Relaxed structures from a DFT study of an adlayer of NH on Si-terminated CoSi2(111)

They can include metastable forms and reference structures, such as a clean host or a free molecule. Learned potentials proposed many of the starting structures, and made any amorphous part.

A slab (Co36H9N9Si72), relaxed in rev-vdW-DF2 with the first 54 atoms held:
126
Lattice="11.3475 0 0 -5.6737 9.8272 0 0 0 27.5" pbc="T T F"
Si 0 2.184 6
Si 3.783 2.184 6
Si 7.565 2.184 6
Si -1.891 5.46 6
Si 1.891 5.46 6
Si 5.674 5.46 6
Si -3.782 8.735 6
Si 0 8.735 6
Si 3.783 8.735 6
Co 1.891 1.092 6.772
Co 5.674 1.092 6.772
Co 9.456 1.092 6.772
Co 0 4.368 6.772
Co 3.783 4.368 6.772
Co 7.565 4.368 6.772
Co -1.891 7.643 6.772
Co 1.891 7.643 6.772
Co 5.674 7.643 6.772
Si 0 0 7.544
Si 3.783 0 7.544
Si 7.565 0 7.544
Si -1.891 3.276 7.544
Si 1.891 3.276 7.544
Si 5.674 3.276 7.544
Si -3.783 6.552 7.544
Si 0 6.552 7.544
Si 3.783 6.552 7.544
Si 1.891 1.092 9.088
Si 5.674 1.092 9.088
Si 9.456 1.092 9.088
Si 0 4.368 9.088
Si 3.783 4.368 9.088
Si 7.565 4.368 9.088
Si -1.891 7.643 9.088
Si 1.891 7.643 9.088
Si 5.674 7.643 9.088
Co 0 0 9.861
Co 3.783 0 9.861
Co 7.565 0 9.861
Co -1.891 3.276 9.861
Co 1.891 3.276 9.861
Co 5.674 3.276 9.861
Co -3.783 6.552 9.861
Co 0 6.552 9.861
Co 3.783 6.552 9.861
Si 0 2.184 10.633
Si 3.783 2.184 10.633
Si 7.565 2.184 10.633
Si -1.891 5.46 10.633
Si 1.891 5.46 10.633
Si 5.674 5.46 10.633
Si -3.782 8.735 10.633
Si 0 8.735 10.633
Si 3.783 8.735 10.633
Si 0.015 0.007 12.195
Si -1.851 3.258 12.185
Si 1.888 3.266 12.178
Si 5.701 3.264 12.188
Si 0.007 6.545 12.162
Si -3.746 6.55 12.175
Si 3.82 6.57 12.183
Si -1.928 9.811 12.18
Si 1.908 9.811 12.182
Co 3.76 2.167 12.935
Co 7.612 2.155 12.944
Co -1.861 5.457 12.947
Co 1.914 5.465 12.905
Co 5.719 5.478 12.936
Co -0.026 8.73 12.907
Co 0.035 2.171 13.008
Co -3.798 8.714 12.982
Co 3.807 8.754 12.978
Si 3.812 4.361 13.649
Si 5.677 1.088 13.691
Si 0.037 4.381 13.729
Si 7.603 4.353 13.726
Si 1.89 7.661 13.673
Si 1.908 1.051 13.839
Si 9.495 1.096 13.825
Si -1.896 7.631 13.776
Si 5.655 7.635 13.812
Si 1.949 5.522 15.138
Si -0.012 8.738 15.142
Si 3.775 2.144 15.245
Si 7.581 2.157 15.222
Si -1.836 5.485 15.217
Si 5.759 5.457 15.215
Si 0.063 2.231 15.315
Si -3.835 8.644 15.267
Si 3.781 8.733 15.283
Co 3.813 4.411 15.921
Co 5.662 1.129 15.963
Co 7.566 4.3 16.018
Co 0.104 4.471 16.036
Co 1.832 7.709 15.957
Co -2.031 7.614 16.119
Co 1.925 0.943 16.238
Co 9.468 1.169 16.244
Co 5.554 7.629 16.257
Si 5.606 3.289 16.538
Si 5.62 9.826 16.649
Si 7.564 0.028 16.694
Si 2.018 3.292 16.674
Si 3.611 6.472 16.788
Si -3.621 6.353 17.028
N -2.634 9.377 17.246
Si 0.451 6.412 17.314
Si -0.91 9.268 17.304
Si -1.547 3.93 17.451
N 2.138 6.822 17.84
N 6.185 0.362 17.861
N 1.959 2.146 17.933
N 9.749 2.293 17.901
N 8.332 4.847 17.871
N 6.547 7.162 17.938
N -0.756 7.566 17.892
H -3.194 9.009 18.029
N -0.127 4.887 18.095
H 1.049 2.053 18.408
H 6.199 1.051 18.617
H 2.231 7.494 18.61
H 9.119 2.039 18.667
H 0.552 4.358 18.656
H 7.777 4.497 18.658
H 6.012 6.681 18.666
H -1.304 7.256 18.703

A slab (Co36H9N9Si72), relaxed in rev-vdW-DF2 with the first 54 atoms held:
126
Lattice="11.3475 0 0 -5.6737 9.8272 0 0 0 27.5" pbc="T T F"
Si 0 2.184 6
Si 3.783 2.184 6
Si 7.565 2.184 6
Si -1.891 5.46 6
Si 1.891 5.46 6
Si 5.674 5.46 6
Si -3.782 8.735 6
Si 0 8.735 6
Si 3.783 8.735 6
Co 1.891 1.092 6.772
Co 5.674 1.092 6.772
Co 9.456 1.092 6.772
Co 0 4.368 6.772
Co 3.783 4.368 6.772
Co 7.565 4.368 6.772
Co -1.891 7.643 6.772
Co 1.891 7.643 6.772
Co 5.674 7.643 6.772
Si 0 0 7.544
Si 3.783 0 7.544
Si 7.565 0 7.544
Si -1.891 3.276 7.544
Si 1.891 3.276 7.544
Si 5.674 3.276 7.544
Si -3.783 6.552 7.544
Si 0 6.552 7.544
Si 3.783 6.552 7.544
Si 1.891 1.092 9.088
Si 5.674 1.092 9.088
Si 9.456 1.092 9.088
Si 0 4.368 9.088
Si 3.783 4.368 9.088
Si 7.565 4.368 9.088
Si -1.891 7.643 9.088
Si 1.891 7.643 9.088
Si 5.674 7.643 9.088
Co 0 0 9.861
Co 3.783 0 9.861
Co 7.565 0 9.861
Co -1.891 3.276 9.861
Co 1.891 3.276 9.861
Co 5.674 3.276 9.861
Co -3.783 6.552 9.861
Co 0 6.552 9.861
Co 3.783 6.552 9.861
Si 0 2.184 10.633
Si 3.783 2.184 10.633
Si 7.565 2.184 10.633
Si -1.891 5.46 10.633
Si 1.891 5.46 10.633
Si 5.674 5.46 10.633
Si -3.782 8.735 10.633
Si 0 8.735 10.633
Si 3.783 8.735 10.633
Si 3.744 0.028 12.162
Si 7.589 0.004 12.187
Si -1.855 3.239 12.187
Si 1.862 3.252 12.181
Si 5.726 3.291 12.193
Si -3.763 6.539 12.175
Si 3.804 6.546 12.183
Si 0.012 6.557 12.155
Si 5.666 9.785 12.19
Co 3.778 2.233 12.915
Co -1.853 5.433 12.912
Co 1.892 5.449 12.911
Co -0.033 8.777 12.883
Co 0.001 2.112 13
Co 7.633 2.162 13.004
Co 5.702 5.492 12.993
Co -3.796 8.706 12.982
Co 3.778 8.711 12.984
Si 1.927 1.081 13.75
Si 5.684 1.143 13.676
Si 0.023 4.295 13.727
Si 3.794 4.41 13.749
Si 7.591 4.358 13.73
Si -1.861 7.612 13.668
Si 1.84 7.649 13.669
Si 9.482 1.033 13.893
Si 5.645 7.658 13.857
Si -1.84 5.377 15.142
Si -0.062 8.877 15.104
Si 3.852 2.314 15.189
Si 1.91 5.441 15.162
Si -3.68 8.663 15.198
Si 0.034 2.04 15.343
Si 7.69 2.164 15.343
Si 5.687 5.484 15.287
Si 3.644 8.637 15.273
Co 5.614 1.215 15.945
Co 0.066 4.402 16.027
Co 7.616 4.39 16.05
Co -1.729 7.543 15.991
Co 1.584 7.625 15.958
Co 2.102 1.066 16.052
Co 3.739 4.464 16.126
Co 9.456 0.897 16.299
Co 5.418 7.61 16.316
Si 1.903 3.229 16.564
Si -3.711 6.513 16.635
Si 1.685 9.783 16.72
Si 5.728 3.337 16.751
Si 3.361 6.525 16.898
Si -1.974 3.761 17.259
Si 0.052 6.394 17.332
Si -4.492 9.288 17.372
Si -1.31 9.293 17.382
N 5.104 9.47 17.361
N 5.867 0.346 17.789
N 9.552 2.182 17.847
N 4.552 3.742 17.925
N 1.75 6.796 17.869
N 6.862 7.528 17.878
N 2.821 0.139 17.984
N -0.648 4.841 17.956
N -1.07 7.611 18.026
H 4.61 9.198 18.223
H -0.949 1.974 18.394
H 5.918 0.994 18.582
H 4.773 4.515 18.564
H 1.779 7.506 18.611
H 2.866 0.907 18.663
H -0.079 4.371 18.669
H -1.78 7.238 18.667
H 6.505 7.17 18.769

A slab (Co36H9N9Si72), relaxed in rev-vdW-DF2 with the first 54 atoms held:
126
Lattice="11.3475 0 0 -5.6737 9.8272 0 0 0 27.5" pbc="T T F"
Si 0 2.184 6
Si 3.783 2.184 6
Si 7.565 2.184 6
Si -1.891 5.46 6
Si 1.891 5.46 6
Si 5.674 5.46 6
Si -3.782 8.735 6
Si 0 8.735 6
Si 3.783 8.735 6
Co 1.891 1.092 6.772
Co 5.674 1.092 6.772
Co 9.456 1.092 6.772
Co 0 4.368 6.772
Co 3.783 4.368 6.772
Co 7.565 4.368 6.772
Co -1.891 7.643 6.772
Co 1.891 7.643 6.772
Co 5.674 7.643 6.772
Si 0 0 7.544
Si 3.783 0 7.544
Si 7.565 0 7.544
Si -1.891 3.276 7.544
Si 1.891 3.276 7.544
Si 5.674 3.276 7.544
Si -3.783 6.552 7.544
Si 0 6.552 7.544
Si 3.783 6.552 7.544
Si 1.891 1.092 9.088
Si 5.674 1.092 9.088
Si 9.456 1.092 9.088
Si 0 4.368 9.088
Si 3.783 4.368 9.088
Si 7.565 4.368 9.088
Si -1.891 7.643 9.088
Si 1.891 7.643 9.088
Si 5.674 7.643 9.088
Co 0 0 9.861
Co 3.783 0 9.861
Co 7.565 0 9.861
Co -1.891 3.276 9.861
Co 1.891 3.276 9.861
Co 5.674 3.276 9.861
Co -3.783 6.552 9.861
Co 0 6.552 9.861
Co 3.783 6.552 9.861
Si 0 2.184 10.633
Si 3.783 2.184 10.633
Si 7.565 2.184 10.633
Si -1.891 5.46 10.633
Si 1.891 5.46 10.633
Si 5.674 5.46 10.633
Si -3.782 8.735 10.633
Si 0 8.735 10.633
Si 3.783 8.735 10.633
Si 3.801 0.007 12.178
Si -1.839 3.269 12.162
Si 1.906 3.294 12.197
Si 5.659 3.253 12.183
Si -3.771 6.546 12.184
Si 3.784 6.532 12.196
Si 0.055 6.567 12.173
Si -5.64 9.779 12.199
Si 1.923 9.812 12.169
Co 0.04 2.147 12.929
Co 7.6 2.177 12.889
Co 5.662 5.427 12.944
Co -1.835 5.48 12.902
Co 0.028 8.749 12.927
Co 3.751 2.183 12.976
Co 1.897 5.471 13.016
Co -3.721 8.717 13.012
Co 3.777 8.707 12.968
Si 7.589 4.362 13.621
Si 5.682 1.122 13.685
Si 9.468 1.074 13.709
Si 0.019 4.339 13.71
Si 5.689 7.625 13.709
Si 1.901 1.06 13.825
Si 3.752 4.367 13.832
Si -1.815 7.65 13.786
Si 1.888 7.635 13.828
Si 7.56 2.159 15.13
Si -1.837 5.498 15.132
Si 0.048 2.065 15.201
Si 5.632 5.434 15.224
Si 3.744 8.735 15.236
Si 0.064 8.827 15.17
Si 3.727 2.172 15.299
Si -3.64 8.744 15.329
Si 1.786 5.5 15.386
Co 7.692 4.36 15.87
Co 5.683 1.208 15.971
Co 9.495 1.176 16.026
Co -0.155 4.177 15.986
Co 5.783 7.563 15.982
Co 3.784 4.351 16.21
Co -1.638 7.719 16.182
Co 1.857 7.736 16.224
Co 1.816 1.04 16.267
Si -3.688 6.502 16.517
Si 1.833 3.312 16.647
Si 5.76 3.337 16.626
Si 5.559 9.704 16.731
Si 7.379 0.077 17.054
Si -1.526 9.763 17.115
Si 3.858 7.032 17.167
Si 8.716 3.038 17.441
Si -0.952 5.729 17.411
N 0.153 7.104 17.389
N 7.086 3.735 17.793
N -2.468 6.697 17.802
N 5.087 8.296 17.806
N 5.763 0.376 17.878
N 8.564 1.273 17.875
N 4.019 5.485 17.899
N 2.78 0.469 17.973
N -1.332 4.03 18.148
H 0.108 7.727 18.208
H 6.958 4.496 18.468
H 9.152 0.873 18.614
H 5.756 1.078 18.627
H 2.899 1.253 18.625
H 3.273 5.26 18.568
H -2.576 7.313 18.614
H 5.674 8.038 18.605
H -0.657 3.606 18.793

A slab (Co36H11N11Si72), relaxed in rev-vdW-DF2 with the first 54 atoms held:
130
Lattice="11.3475 0 0 -5.6737 9.8272 0 0 0 27.5" pbc="T T F"
Si 0 2.184 6
Si 3.783 2.184 6
Si 7.565 2.184 6
Si -1.891 5.46 6
Si 1.891 5.46 6
Si 5.674 5.46 6
Si -3.782 8.735 6
Si 0 8.735 6
Si 3.783 8.735 6
Co 1.891 1.092 6.772
Co 5.674 1.092 6.772
Co 9.456 1.092 6.772
Co 0 4.368 6.772
Co 3.783 4.368 6.772
Co 7.565 4.368 6.772
Co -1.891 7.643 6.772
Co 1.891 7.643 6.772
Co 5.674 7.643 6.772
Si 0 0 7.544
Si 3.783 0 7.544
Si 7.565 0 7.544
Si -1.891 3.276 7.544
Si 1.891 3.276 7.544
Si 5.674 3.276 7.544
Si -3.783 6.552 7.544
Si 0 6.552 7.544
Si 3.783 6.552 7.544
Si 1.891 1.092 9.088
Si 5.674 1.092 9.088
Si 9.456 1.092 9.088
Si 0 4.368 9.088
Si 3.783 4.368 9.088
Si 7.565 4.368 9.088
Si -1.891 7.643 9.088
Si 1.891 7.643 9.088
Si 5.674 7.643 9.088
Co 0 0 9.861
Co 3.783 0 9.861
Co 7.565 0 9.861
Co -1.891 3.276 9.861
Co 1.891 3.276 9.861
Co 5.674 3.276 9.861
Co -3.783 6.552 9.861
Co 0 6.552 9.861
Co 3.783 6.552 9.861
Si 0 2.184 10.633
Si 3.783 2.184 10.633
Si 7.565 2.184 10.633
Si -1.891 5.46 10.633
Si 1.891 5.46 10.633
Si 5.674 5.46 10.633
Si -3.782 8.735 10.633
Si 0 8.735 10.633
Si 3.783 8.735 10.633
Si 3.746 0 12.178
Si -1.865 3.262 12.178
Si 1.891 3.261 12.18
Si 5.7 3.293 12.198
Si -3.766 6.544 12.178
Si 0.011 6.543 12.161
Si 3.821 6.563 12.188
Si 1.897 9.818 12.178
Si 5.678 9.816 12.181
Co 3.777 2.198 12.941
Co 7.607 2.164 12.949
Co -1.87 5.46 12.941
Co 1.929 5.456 12.91
Co -0.031 8.726 12.903
Co 0.02 2.159 12.98
Co 5.704 5.495 13.005
Co -3.801 8.715 12.971
Co 3.799 8.749 12.965
Si 5.687 1.093 13.675
Si 0.029 4.382 13.698
Si 1.894 7.655 13.669
Si 1.922 1.053 13.797
Si 9.476 1.083 13.807
Si 3.819 4.369 13.758
Si 7.594 4.353 13.752
Si -1.921 7.633 13.769
Si 5.652 7.661 13.856
Si 1.984 5.499 15.149
Si -0.032 8.708 15.13
Si 7.632 2.128 15.247
Si 0.045 2.199 15.212
Si 3.803 2.171 15.228
Si -1.849 5.489 15.205
Si 5.725 5.524 15.327
Si -3.885 8.664 15.283
Si 3.773 8.706 15.253
Co 5.629 1.111 15.927
Co 7.575 4.298 16.014
Co 0.092 4.455 15.986
Co 1.807 7.676 15.954
Co 1.997 0.974 16.136
Co 3.754 4.391 16.093
Co -2.041 7.599 16.097
Co 9.393 0.992 16.203
Co 5.532 7.748 16.329
Si 1.93 3.261 16.569
Si 5.685 3.253 16.637
Si 1.788 9.805 16.659
Si 3.608 6.514 16.812
Si -3.625 6.315 17.035
N -2.722 9.397 17.211
Si 0.415 6.467 17.293
Si -0.993 9.298 17.265
Si -0.007 1.289 17.414
Si -1.536 3.989 17.4
N 5.001 9.528 17.435
N 6.112 0.373 17.842
N 1.521 2.08 17.884
N 4.611 3.662 17.907
N 8.346 4.801 17.918
N 2.112 6.84 17.861
N -0.814 7.6 17.879
H -3.32 8.929 17.918
N 9.933 2.312 17.959
N 6.631 7.201 17.977
N -0.125 4.938 18.063
H 4.495 9.225 18.276
H 4.87 4.458 18.505
H 6.118 1.093 18.568
H 2.171 1.858 18.643
H 0.565 4.428 18.626
H 2.176 7.552 18.597
H 7.812 4.47 18.726
H 6.1 6.728 18.714
H -1.359 7.284 18.689
H 9.382 2.019 18.771

A slab (Co36H11N11Si72), relaxed in rev-vdW-DF2 with the first 54 atoms held:
130
Lattice="11.3475 0 0 -5.6737 9.8272 0 0 0 27.5" pbc="T T F"
Si 0 2.184 6
Si 3.783 2.184 6
Si 7.565 2.184 6
Si -1.891 5.46 6
Si 1.891 5.46 6
Si 5.674 5.46 6
Si -3.782 8.735 6
Si 0 8.735 6
Si 3.783 8.735 6
Co 1.891 1.092 6.772
Co 5.674 1.092 6.772
Co 9.456 1.092 6.772
Co 0 4.368 6.772
Co 3.783 4.368 6.772
Co 7.565 4.368 6.772
Co -1.891 7.643 6.772
Co 1.891 7.643 6.772
Co 5.674 7.643 6.772
Si 0 0 7.544
Si 3.783 0 7.544
Si 7.565 0 7.544
Si -1.891 3.276 7.544
Si 1.891 3.276 7.544
Si 5.674 3.276 7.544
Si -3.783 6.552 7.544
Si 0 6.552 7.544
Si 3.783 6.552 7.544
Si 1.891 1.092 9.088
Si 5.674 1.092 9.088
Si 9.456 1.092 9.088
Si 0 4.368 9.088
Si 3.783 4.368 9.088
Si 7.565 4.368 9.088
Si -1.891 7.643 9.088
Si 1.891 7.643 9.088
Si 5.674 7.643 9.088
Co 0 0 9.861
Co 3.783 0 9.861
Co 7.565 0 9.861
Co -1.891 3.276 9.861
Co 1.891 3.276 9.861
Co 5.674 3.276 9.861
Co -3.783 6.552 9.861
Co 0 6.552 9.861
Co 3.783 6.552 9.861
Si 0 2.184 10.633
Si 3.783 2.184 10.633
Si 7.565 2.184 10.633
Si -1.891 5.46 10.633
Si 1.891 5.46 10.633
Si 5.674 5.46 10.633
Si -3.782 8.735 10.633
Si 0 8.735 10.633
Si 3.783 8.735 10.633
Si 3.801 6.555 12.145
Si 0.001 0.012 12.163
Si 7.572 0.024 12.198
Si -1.873 3.273 12.184
Si 1.902 3.261 12.164
Si 5.688 3.251 12.181
Si -3.743 6.531 12.159
Si -0.008 6.584 12.16
Si -1.949 9.808 12.183
Co 1.9 5.489 12.879
Co -0.049 8.765 12.943
Co 3.768 2.142 12.978
Co 0.024 2.184 12.958
Co 7.593 2.211 13.02
Co -1.854 5.468 12.967
Co 5.709 5.459 12.956
Co -3.826 8.696 12.999
Co 3.807 8.739 12.98
Si 3.76 4.346 13.655
Si 0.051 4.373 13.724
Si 5.64 7.61 13.677
Si 1.883 7.687 13.663
Si 1.872 1.031 13.807
Si 5.701 1.117 13.789
Si 9.471 1.105 13.793
Si 7.634 4.379 13.817
Si -1.94 7.655 13.809
Si 5.673 5.264 15.133
Si 1.909 5.554 15.076
Si 3.713 2.041 15.248
Si 0.063 2.263 15.214
Si -1.748 5.502 15.213
Si -0.042 8.713 15.176
Si -4.023 8.634 15.289
Si 3.861 8.757 15.27
Si 7.647 2.29 15.369
Co 3.722 4.417 15.924
Co 1.89 7.733 15.949
Co 9.605 1.058 16.106
Co 0.265 4.412 16.076
Co 1.734 0.902 16.189
Co 5.698 1.14 16.164
Co 7.84 4.435 16.22
Co -2.14 7.587 16.182
Si 7.605 0.072 16.576
Si 3.484 6.448 16.839
Co 5.529 8.721 16.839
Si 2.035 3.143 16.863
Si 5.212 3.106 17.093
Si -1.602 3.724 17.098
Si 6.313 5.987 17.178
Si 0.322 6.438 17.203
N -2.832 9.335 17.178
N -3.36 6.381 17.27
Si -1.089 9.421 17.255
Si -0.102 1.048 17.823
N 3.587 3.535 17.796
N 6.352 4.295 17.826
N 4.953 6.977 17.772
N 2.001 6.708 17.875
N -0.758 7.71 17.864
N 1.387 1.95 18.02
N 9.879 2.168 17.976
N -0.438 4.921 17.956
H -3.381 8.935 17.953
H -2.871 6.13 18.139
H 9.092 1.9 18.572
H 3.548 4.176 18.596
H 2.059 7.392 18.639
H 2.047 1.579 18.712
H 6.835 4.046 18.694
H 0.116 4.474 18.697
H -1.281 7.422 18.701
N 5.658 9.433 18.682
H 4.872 7.181 18.776
H 4.945 9.132 19.351

A slab (Co36H11N11Si72), relaxed in rev-vdW-DF2 with the first 54 atoms held:
130
Lattice="11.3475 0 0 -5.6737 9.8272 0 0 0 27.5" pbc="T T F"
Si 0 2.184 6
Si 3.783 2.184 6
Si 7.565 2.184 6
Si -1.891 5.46 6
Si 1.891 5.46 6
Si 5.674 5.46 6
Si -3.782 8.735 6
Si 0 8.735 6
Si 3.783 8.735 6
Co 1.891 1.092 6.772
Co 5.674 1.092 6.772
Co 9.456 1.092 6.772
Co 0 4.368 6.772
Co 3.783 4.368 6.772
Co 7.565 4.368 6.772
Co -1.891 7.643 6.772
Co 1.891 7.643 6.772
Co 5.674 7.643 6.772
Si 0 0 7.544
Si 3.783 0 7.544
Si 7.565 0 7.544
Si -1.891 3.276 7.544
Si 1.891 3.276 7.544
Si 5.674 3.276 7.544
Si -3.783 6.552 7.544
Si 0 6.552 7.544
Si 3.783 6.552 7.544
Si 1.891 1.092 9.088
Si 5.674 1.092 9.088
Si 9.456 1.092 9.088
Si 0 4.368 9.088
Si 3.783 4.368 9.088
Si 7.565 4.368 9.088
Si -1.891 7.643 9.088
Si 1.891 7.643 9.088
Si 5.674 7.643 9.088
Co 0 0 9.861
Co 3.783 0 9.861
Co 7.565 0 9.861
Co -1.891 3.276 9.861
Co 1.891 3.276 9.861
Co 5.674 3.276 9.861
Co -3.783 6.552 9.861
Co 0 6.552 9.861
Co 3.783 6.552 9.861
Si 0 2.184 10.633
Si 3.783 2.184 10.633
Si 7.565 2.184 10.633
Si -1.891 5.46 10.633
Si 1.891 5.46 10.633
Si 5.674 5.46 10.633
Si -3.782 8.735 10.633
Si 0 8.735 10.633
Si 3.783 8.735 10.633
Si 3.744 0 12.178
Si -1.862 3.266 12.18
Si 1.895 3.258 12.18
Si 5.704 3.291 12.198
Si -3.766 6.546 12.177
Si 0.008 6.545 12.16
Si 3.815 6.56 12.184
Si 1.891 9.818 12.177
Si 5.676 9.814 12.18
Co 3.782 2.195 12.943
Co -1.869 5.468 12.948
Co 1.925 5.452 12.907
Co -0.037 8.727 12.91
Co 0.027 2.157 12.98
Co 7.614 2.164 12.954
Co 5.701 5.497 13
Co -3.802 8.714 12.971
Co 3.793 8.746 12.956
Si 5.694 1.097 13.682
Si 0.025 4.379 13.699
Si 7.595 4.357 13.746
Si 1.891 7.652 13.668
Si 1.928 1.053 13.801
Si 9.484 1.081 13.802
Si 3.819 4.367 13.757
Si -1.927 7.636 13.791
Si 5.647 7.662 13.852
Si 1.972 5.493 15.143
Si -0.032 8.714 15.136
Si 0.05 2.185 15.215
Si 3.815 2.166 15.234
Si -1.85 5.5 15.217
Si 3.764 8.707 15.236
Si 7.661 2.139 15.256
Si 5.726 5.527 15.318
Si -3.895 8.668 15.277
Co 5.655 1.119 15.933
Co 7.569 4.312 16.001
Co 0.087 4.443 15.986
Co 1.803 7.672 15.95
Co 2.007 0.965 16.143
Co 3.754 4.391 16.089
Co -2.06 7.606 16.135
Co 9.419 0.984 16.195
Co 5.503 7.743 16.33
Si 1.932 3.256 16.568
Si 5.686 3.259 16.64
Si 1.814 9.802 16.653
Si 3.596 6.501 16.79
Si 7.697 6.289 17.064
Si 0.428 6.45 17.295
Si -0.946 9.287 17.28
N -2.669 9.433 17.253
Si 0.003 1.268 17.427
Si -1.528 3.974 17.407
N 5.054 9.492 17.508
N 6.149 0.372 17.846
N 1.524 2.08 17.887
N 4.627 3.712 17.905
N 8.355 4.779 17.925
N 2.126 6.829 17.857
N 6.393 6.921 17.945
N -0.788 7.589 17.895
N 9.942 2.293 17.961
H -3.238 9.034 18.012
N -0.114 4.923 18.069
H 4.481 9.238 18.322
H 4.927 4.536 18.446
H 6.159 1.087 18.578
H 2.182 1.866 18.642
H 0.579 4.41 18.625
H 2.196 7.534 18.599
H 7.801 4.445 18.719
H -1.315 7.276 18.717
H 6.494 7.617 18.69
H 9.38 2 18.766

A slab (Co36H11N11Si72), relaxed in rev-vdW-DF2 with the first 54 atoms held:
130
Lattice="11.3475 0 0 -5.6737 9.8272 0 0 0 27.5" pbc="T T F"
Si 0 2.184 6
Si 3.783 2.184 6
Si 7.565 2.184 6
Si -1.891 5.46 6
Si 1.891 5.46 6
Si 5.674 5.46 6
Si -3.782 8.735 6
Si 0 8.735 6
Si 3.783 8.735 6
Co 1.891 1.092 6.772
Co 5.674 1.092 6.772
Co 9.456 1.092 6.772
Co 0 4.368 6.772
Co 3.783 4.368 6.772
Co 7.565 4.368 6.772
Co -1.891 7.643 6.772
Co 1.891 7.643 6.772
Co 5.674 7.643 6.772
Si 0 0 7.544
Si 3.783 0 7.544
Si 7.565 0 7.544
Si -1.891 3.276 7.544
Si 1.891 3.276 7.544
Si 5.674 3.276 7.544
Si -3.783 6.552 7.544
Si 0 6.552 7.544
Si 3.783 6.552 7.544
Si 1.891 1.092 9.088
Si 5.674 1.092 9.088
Si 9.456 1.092 9.088
Si 0 4.368 9.088
Si 3.783 4.368 9.088
Si 7.565 4.368 9.088
Si -1.891 7.643 9.088
Si 1.891 7.643 9.088
Si 5.674 7.643 9.088
Co 0 0 9.861
Co 3.783 0 9.861
Co 7.565 0 9.861
Co -1.891 3.276 9.861
Co 1.891 3.276 9.861
Co 5.674 3.276 9.861
Co -3.783 6.552 9.861
Co 0 6.552 9.861
Co 3.783 6.552 9.861
Si 0 2.184 10.633
Si 3.783 2.184 10.633
Si 7.565 2.184 10.633
Si -1.891 5.46 10.633
Si 1.891 5.46 10.633
Si 5.674 5.46 10.633
Si -3.782 8.735 10.633
Si 0 8.735 10.633
Si 3.783 8.735 10.633
Si 7.552 0.013 12.196
Si -1.879 3.26 12.18
Si 1.915 3.261 12.163
Si 5.694 3.288 12.177
Si -3.733 6.529 12.166
Si 0.007 6.55 12.165
Si 3.829 6.564 12.171
Si -5.662 9.809 12.179
Si -1.927 9.791 12.182
Co 0.033 2.168 12.939
Co 3.8 2.155 12.929
Co 1.922 5.475 12.899
Co 7.554 2.213 12.996
Co -1.85 5.435 12.963
Co 5.733 5.481 12.967
Co -3.808 8.681 12.997
Co -0.046 8.721 12.959
Co 3.789 8.745 12.957
Si 9.459 1.118 13.719
Si 0.065 4.354 13.719
Si 3.803 4.352 13.665
Si 1.897 7.662 13.704
Si 1.909 1.04 13.752
Si 5.68 1.077 13.772
Si 7.608 4.391 13.824
Si -1.942 7.606 13.826
Si 5.621 7.65 13.82
Si 1.936 5.511 15.119
Si 3.768 2.109 15.176
Si 0.104 2.193 15.194
Si -1.754 5.426 15.208
Si 5.642 5.501 15.189
Si -0.044 8.64 15.192
Si 3.777 8.831 15.229
Si 7.485 2.277 15.313
Si -3.917 8.623 15.287
Co 3.799 4.399 15.924
Co 9.434 1.208 15.981
Co 1.913 7.733 16.024
Co 1.96 0.964 16.071
Co 0.247 4.368 16.059
Co 5.627 1.052 16.151
Co 7.8 4.396 16.225
Co -2.119 7.451 16.205
Co 5.517 7.844 16.329
Si 7.576 0.091 16.566
Si 2.029 3.149 16.843
Si 3.502 6.374 16.894
N -2.896 9.214 17.049
Si 5.172 2.996 17.102
Si -1.616 3.637 17.066
Si 0.288 6.363 17.189
Si -1.145 9.334 17.256
Si -0.075 0.982 17.381
Si 6.348 5.766 17.379
N -3.34 6.24 17.412
N 3.566 3.51 17.789
H -3.533 8.884 17.793
N 1.419 1.799 17.876
N 9.906 2.054 17.892
N 6.403 4.05 17.872
N -0.493 4.837 17.947
N 1.961 6.651 17.869
N -0.79 7.635 17.877
N 5.522 9.174 17.856
N 4.903 6.573 18.004
H -2.781 5.931 18.218
H 4.659 9.018 18.395
H 2.012 1.428 18.626
H 9.218 1.77 18.594
H 3.561 4.169 18.574
H 6.914 3.703 18.688
H 0.063 4.38 18.681
H -1.311 7.34 18.712
H 2.003 7.293 18.668
H 4.937 7.151 18.848
